Relaxed structures: Im-3m Mo(111) on P63/mmc MoSe2(0001)

4 cells of Mo(111) on 7 of MoSe2(0001), with [01-1] along [5-4-10]; the film is strained by −1.7% and −1.7% in the plane and +1.4% along its normal. The learned potential PET-MAD placed the film on the substrate, for up to three pairs of terminations. DFT then relaxed up to 6 Å on each side of the interface, with the rest of the substrate held and the rest of the film rigid, and the same atoms of each slab alone.

The interface (Mo80Se56), relaxed in r2SCAN+rVV10:
136
Lattice="-1.655 8.5995 0 -6.6199 -5.733 0 0 0 50.4" pbc="T T F"
Se -6.615 -1.911 7.346
Se -3.305 -1.911 7.346
Se -4.96 0.955 7.346
Se -1.65 0.955 7.346
Se -6.615 3.822 7.346
Se -3.305 3.822 7.346
Se -1.65 6.688 7.346
Mo -6.617 -3.823 9.001
Mo -4.962 -0.956 9.001
Mo -1.652 -0.956 9.001
Mo -6.617 1.91 9.001
Mo -3.307 1.91 9.001
Mo -4.962 4.777 9.001
Mo -1.652 4.777 9.001
Se -6.617 -1.912 10.65
Se -3.307 -1.912 10.65
Se -4.962 0.954 10.65
Se -1.653 0.954 10.65
Se -6.617 3.821 10.65
Se -3.308 3.821 10.65
Se -1.653 6.687 10.65
Se -6.62 -3.822 13.935
Se -4.965 -0.955 13.935
Se -1.655 -0.956 13.935
Se -6.62 1.911 13.935
Se -3.31 1.911 13.935
Se -4.965 4.777 13.935
Se -1.655 4.777 13.935
Mo -6.62 -1.911 15.594
Mo -3.31 -1.911 15.594
Mo -4.965 0.956 15.594
Mo -1.655 0.955 15.594
Mo -6.62 3.822 15.594
Mo -3.31 3.822 15.594
Mo -1.655 6.689 15.594
Se -6.62 -3.822 17.253
Se -4.965 -0.955 17.253
Se -1.655 -0.956 17.253
Se -6.62 1.911 17.253
Se -3.31 1.911 17.253
Se -4.965 4.777 17.253
Se -1.655 4.777 17.253
Se -6.62 -1.911 20.498
Se -3.31 -1.911 20.498
Se -4.965 0.956 20.498
Se -1.655 0.955 20.498
Se -6.62 3.822 20.498
Se -3.31 3.822 20.498
Se -1.655 6.689 20.498
Mo -6.62 -3.822 22.157
Mo -4.965 -0.955 22.157
Mo -1.655 -0.956 22.157
Mo -6.62 1.911 22.157
Mo -3.31 1.911 22.157
Mo -4.965 4.777 22.157
Mo -1.655 4.777 22.157
Se -6.62 -1.911 23.816
Se -3.31 -1.911 23.816
Se -4.965 0.956 23.816
Se -1.655 0.955 23.816
Se -6.62 3.822 23.816
Se -3.31 3.822 23.816
Se -1.655 6.689 23.816
Se -6.647 -3.871 27.026
Se -4.967 -0.953 27.012
Se -1.668 -0.896 27.033
Se -6.612 1.905 27.02
Se -3.246 1.901 27.011
Se -4.959 4.773 26.986
Se -1.646 4.779 27.012
Mo -3.283 -1.917 28.646
Mo -3.317 3.787 28.65
Mo -6.621 -1.985 28.657
Mo -4.884 0.99 28.657
Mo -1.657 0.975 28.724
Mo -6.621 3.848 28.657
Mo -1.708 6.716 28.659
Se -4.96 -0.93 30.237
Se -6.638 1.893 30.244
Se -1.624 4.754 30.246
Se -4.951 4.78 30.335
Se -6.482 -3.806 30.55
Se -1.697 -1.059 30.522
Se -3.38 2.008 30.539
Mo -1.654 0.958 32.261
Mo -4.978 -1.955 32.538
Mo -5.759 2.394 32.547
Mo -2.511 5.277 32.537
Mo -2.489 -1.388 33.245
Mo -5.801 -4.314 33.267
Mo -6.615 0.019 33.314
Mo -3.27 2.89 33.265
Mo -4.12 0.483 34.143
Mo -0.823 3.331 34.138
Mo -1.671 7.662 34.15
Mo -4.961 4.788 34.179
Mo -1.647 0.975 35.029
Mo -4.943 -1.895 35.085
Mo -5.778 2.426 35.088
Mo -2.488 5.279 35.083
Mo -5.79 -4.278 35.991
Mo -2.473 -1.404 35.99
Mo -6.609 0.022 35.966
Mo -3.291 2.885 35.984
Mo -4.122 0.507 36.899
Mo -0.819 3.365 36.894
Mo -4.955 4.802 36.91
Mo -1.648 7.673 36.898
Mo -4.951 -1.876 37.821
Mo -1.641 0.991 37.821
Mo -5.778 2.424 37.821
Mo -2.468 5.291 37.821
Mo -5.777 -4.265 38.783
Mo -2.467 -1.398 38.783
Mo -6.604 0.035 38.783
Mo -3.294 2.902 38.783
Mo -4.122 0.513 39.683
Mo -0.812 3.38 39.683
Mo -4.949 4.813 39.683
Mo -1.639 7.68 39.683
Mo -4.947 -1.875 40.599
Mo -1.637 0.991 40.599
Mo -5.775 2.424 40.599
Mo -2.465 5.291 40.599
Mo -5.775 -4.263 41.596
Mo -2.465 -1.397 41.596
Mo -6.602 0.036 41.596
Mo -3.292 2.903 41.596
Mo -4.118 0.514 42.367
Mo -0.808 3.38 42.367
Mo -4.945 4.814 42.367
Mo -1.635 7.68 42.367
Mo -4.943 -1.873 43.09
Mo -1.633 0.994 43.09
Mo -5.77 2.427 43.09
Mo -2.461 5.294 43.09

The strained slab of Im-3m Mo(111) alone (Mo52), relaxed in r2SCAN+rVV10:
52
Lattice="-1.655 8.5995 0 -6.6199 -5.733 0 0 0 24" pbc="T T F"
Mo -4.973 -1.924 6.721
Mo -1.663 0.942 6.722
Mo -5.801 2.375 6.722
Mo -2.49 5.242 6.721
Mo -5.796 -4.301 7.462
Mo -2.486 -1.434 7.462
Mo -6.624 -0.001 7.462
Mo -3.314 2.865 7.462
Mo -4.147 0.46 8.216
Mo -0.837 3.326 8.216
Mo -4.975 4.759 8.216
Mo -1.665 7.626 8.216
Mo -4.968 -1.91 9.221
Mo -1.658 0.957 9.221
Mo -5.795 2.39 9.221
Mo -2.485 5.257 9.221
Mo -5.794 -4.295 10.12
Mo -2.484 -1.428 10.12
Mo -6.622 0.005 10.12
Mo -3.312 2.872 10.12
Mo -4.14 0.481 11.068
Mo -0.83 3.348 11.068
Mo -4.967 4.781 11.068
Mo -1.657 7.648 11.068
Mo -4.964 -1.896 11.992
Mo -1.654 0.971 11.992
Mo -5.791 2.404 11.992
Mo -2.481 5.27 11.992
Mo -5.79 -4.285 12.954
Mo -2.48 -1.418 12.954
Mo -6.617 0.015 12.954
Mo -3.307 2.881 12.954
Mo -4.135 0.493 13.854
Mo -0.825 3.36 13.854
Mo -4.962 4.793 13.854
Mo -1.652 7.659 13.854
Mo -4.96 -1.896 14.77
Mo -1.65 0.971 14.77
Mo -5.788 2.404 14.77
Mo -2.478 5.271 14.77
Mo -5.788 -4.284 15.767
Mo -2.478 -1.417 15.767
Mo -6.616 0.016 15.767
Mo -3.306 2.882 15.767
Mo -4.131 0.494 16.537
Mo -0.821 3.36 16.537
Mo -4.959 4.793 16.537
Mo -1.649 7.66 16.537
Mo -4.956 -1.893 17.261
Mo -1.646 0.974 17.261
Mo -5.784 2.407 17.261
Mo -2.474 5.273 17.261
